Relaxed structures: NaLuRuH6

Shear strain was applied to NaLuRuH6 between [110] and [001]. The strain is the decrease of the right angle between them, in hundredths of a radian. Only the atoms relaxed in the strained cells.

NaLuRuH6 (F-43m), relaxed in mBEEF (VASP):
{"group": "F-43m", "cell": {"a": 6.874}, "sites": [["H", "24g", 0.0051, 0.25, 0.75], ["Lu", "4b", 0, 0, 0.5], ["Na", "4a", 0, 0, 0], ["Ru", "4d", 0.25, 0.25, 0.75]]}

NaLuRuH6 (F-43m), relaxed in AM05 (SIESTA):
{"group": "F-43m", "cell": {"a": 6.853}, "sites": [["H", "24g", 0.0019, 0.25, 0.25], ["Lu", "4b", 0, 0, 0.5], ["Na", "4a", 0, 0, 0], ["Ru", "4c", 0.25, 0.25, 0.25]]}

NaLuRuH6 (F-43m), +2.25% shear strain between [110] and [001], relaxed in r2SCAN (our DFT code):
{"group": "Cm", "cell": {"a": 8.342, "b": 4.868, "c": 4.868, "beta": 124.4}, "sites": [["H", "2a", 0.0042, 0.5, 0.0057], ["H", "2a", 0.4958, 0.5, 0.4938], ["H", "4b", 0.2491, 0.2538, 0.4951], ["H", "4b", 0.2509, 0.2547, 0.0053], ["Lu", "2a", 0.4999, 0, 0.5014], ["Na", "2a", 0.0001, 0, 0.9978], ["Ru", "2a", 0.25, 0.5, 0.2505]]}

NaLuRuH6 (F-43m), +2.25% shear strain between [110] and [001], relaxed in PBEsol (our DFT code):
{"group": "Cm", "cell": {"a": 8.287, "b": 4.836, "c": 4.836, "beta": 124.4}, "sites": [["H", "2a", 0.0019, 0, 0.5043], ["H", "2a", 0.4981, 0, 0.9963], ["H", "4b", 0.249, 0.2476, 0.9969], ["H", "4b", 0.251, 0.2486, 0.5027], ["Lu", "2a", 0.0001, 0.5, 0.4985], ["Na", "2a", 0.4999, 0.5, 0.0024], ["Ru", "2a", 0.25, 0, 0.7495]]}

NaLuRuH6 (F-43m), +2.25% shear strain between [110] and [001], relaxed in mBEEF (VASP):
{"group": "Cm", "cell": {"a": 8.33, "b": 4.861, "c": 4.861, "beta": 124.4}, "sites": [["H", "2a", 0.0055, 0.5, 0.0057], ["H", "2a", 0.4952, 0.5, 0.4941], ["H", "4b", 0.2493, 0.2547, 0.4945], ["H", "4b", 0.2524, 0.2552, 0.0081], ["Lu", "2a", 0.4965, 0, 0.4975], ["Na", "2a", 0.4992, 0.5, 0.9967], ["Ru", "2a", 0.2502, 0.5, 0.2508]]}

NaLuRuH6 (F-43m), +2.25% shear strain between [110] and [001], relaxed in AM05 (SIESTA):
{"group": "Cm", "cell": {"a": 8.304, "b": 4.846, "c": 4.846, "beta": 124.4}, "sites": [["H", "2a", 0.0018, 0, 0.5043], ["H", "2a", 0.4981, 0, 0.9964], ["H", "4b", 0.2489, 0.2476, 0.9969], ["H", "4b", 0.2511, 0.2487, 0.5028], ["Lu", "2a", 0, 0.5, 0.4984], ["Na", "2a", 0.4999, 0.5, 0.002], ["Ru", "2a", 0.25, 0, 0.7495]]}

NaLuRuH6 (F-43m), +4.5% shear strain between [110] and [001], relaxed in r2SCAN (our DFT code):
{"group": "Cm", "cell": {"a": 8.253, "b": 4.868, "c": 4.869, "beta": 123.54}, "sites": [["H", "2a", 0.0043, 0.5, 0.0072], ["H", "2a", 0.4958, 0.5, 0.4919], ["H", "4b", 0.2481, 0.2534, 0.4943], ["H", "4b", 0.2519, 0.2552, 0.0065], ["Lu", "2a", 0.4996, 0, 0.5027], ["Na", "2a", 0.0003, 0, 0.9957], ["Ru", "2a", 0.25, 0.5, 0.2509]]}

NaLuRuH6 (F-43m), +4.5% shear strain between [110] and [001], relaxed in PBEsol (our DFT code):
{"group": "Cm", "cell": {"a": 8.198, "b": 4.836, "c": 4.837, "beta": 123.54}, "sites": [["H", "2a", 0.0018, 0, 0.5065], ["H", "2a", 0.4981, 0, 0.9945], ["H", "4b", 0.2479, 0.2471, 0.9957], ["H", "4b", 0.2521, 0.249, 0.5035], ["Lu", "2a", 0.0003, 0.5, 0.4971], ["Na", "2a", 0.4998, 0.5, 0.0047], ["Ru", "2a", 0.25, 0, 0.7489]]}

NaLuRuH6 (F-43m), +4.5% shear strain between [110] and [001], relaxed in AM05 (SIESTA):
{"group": "Cm", "cell": {"a": 8.215, "b": 4.846, "c": 4.847, "beta": 123.54}, "sites": [["H", "2a", 0.0018, 0, 0.5065], ["H", "2a", 0.4981, 0, 0.9946], ["H", "4b", 0.2477, 0.2471, 0.9955], ["H", "4b", 0.2523, 0.2492, 0.5037], ["Lu", "2a", 0.0004, 0.5, 0.4973], ["Na", "2a", 0.4997, 0.5, 0.0044], ["Ru", "2a", 0.25, 0, 0.7488]]}

NaLuRuH6 (F-43m), +6.75% shear strain between [110] and [001], relaxed in r2SCAN (our DFT code):
{"group": "Cm", "cell": {"a": 8.164, "b": 4.868, "c": 4.871, "beta": 122.67}, "sites": [["H", "2a", 0.0043, 0.5, 0.0086], ["H", "2a", 0.4959, 0.5, 0.4901], ["H", "4b", 0.2471, 0.253, 0.4936], ["H", "4b", 0.2529, 0.2556, 0.0077], ["Lu", "2a", 0.4991, 0, 0.5037], ["Na", "2a", 0.0006, 0, 0.9937], ["Ru", "2a", 0.25, 0.5, 0.2514]]}

NaLuRuH6 (F-43m), +6.75% shear strain between [110] and [001], relaxed in PBEsol (our DFT code):
{"group": "Cm", "cell": {"a": 8.11, "b": 4.836, "c": 4.838, "beta": 122.67}, "sites": [["H", "2a", 0.0017, 0, 0.5085], ["H", "2a", 0.498, 0, 0.9929], ["H", "4b", 0.2467, 0.2466, 0.9943], ["H", "4b", 0.2533, 0.2494, 0.5044], ["Lu", "2a", 0.0008, 0.5, 0.4959], ["Na", "2a", 0.4994, 0.5, 0.0069], ["Ru", "2a", 0.2499, 0, 0.7484]]}

NaLuRuH6 (F-43m), +6.75% shear strain between [110] and [001], relaxed in AM05 (SIESTA):
{"group": "Cm", "cell": {"a": 8.127, "b": 4.846, "c": 4.849, "beta": 122.67}, "sites": [["H", "2a", 0.0016, 0, 0.5088], ["H", "2a", 0.4981, 0, 0.9927], ["H", "4b", 0.2466, 0.2465, 0.9941], ["H", "4b", 0.2534, 0.2496, 0.5045], ["Lu", "2a", 0.0009, 0.5, 0.4962], ["Na", "2a", 0.4994, 0.5, 0.0069], ["Ru", "2a", 0.2499, 0, 0.7482]]}
